Relaxed point defects in Gd2Pt (Pnma)

Each is one defect in a periodic cell, named by the atoms that it adds and removes. Nearby atoms may have rearranged, and its site needn't be the most stable one. Unless it was free, the lattice is the bulk crystal's, which may come from another functional.

One interstitial H atom (Gd8HPt4, net moment 60.7 μB), relaxed in r2SCAN with the lattice free:
13
Lattice="0 -4.804 0 -7.1558 0 -0.3461 -0.4261 0 -9.064" pbc="T T T"
Gd -5.056 -1.258 -8.433
H -4.912 -3.66 -8.228
Pt -2.171 -1.258 -8.179
Gd -7.461 -3.66 -8.128
Gd -3.756 -3.66 -6.251
Pt -5.574 -1.258 -5.582
Gd -1.301 -1.258 -5.389
Gd -6.489 -3.66 -4.191
Pt -2.17 -3.66 -3.819
Gd -3.985 -1.258 -3.162
Pt -5.579 -3.66 -1.542
Gd -0.237 -1.258 -1.506
Gd -2.731 -3.66 -0.902
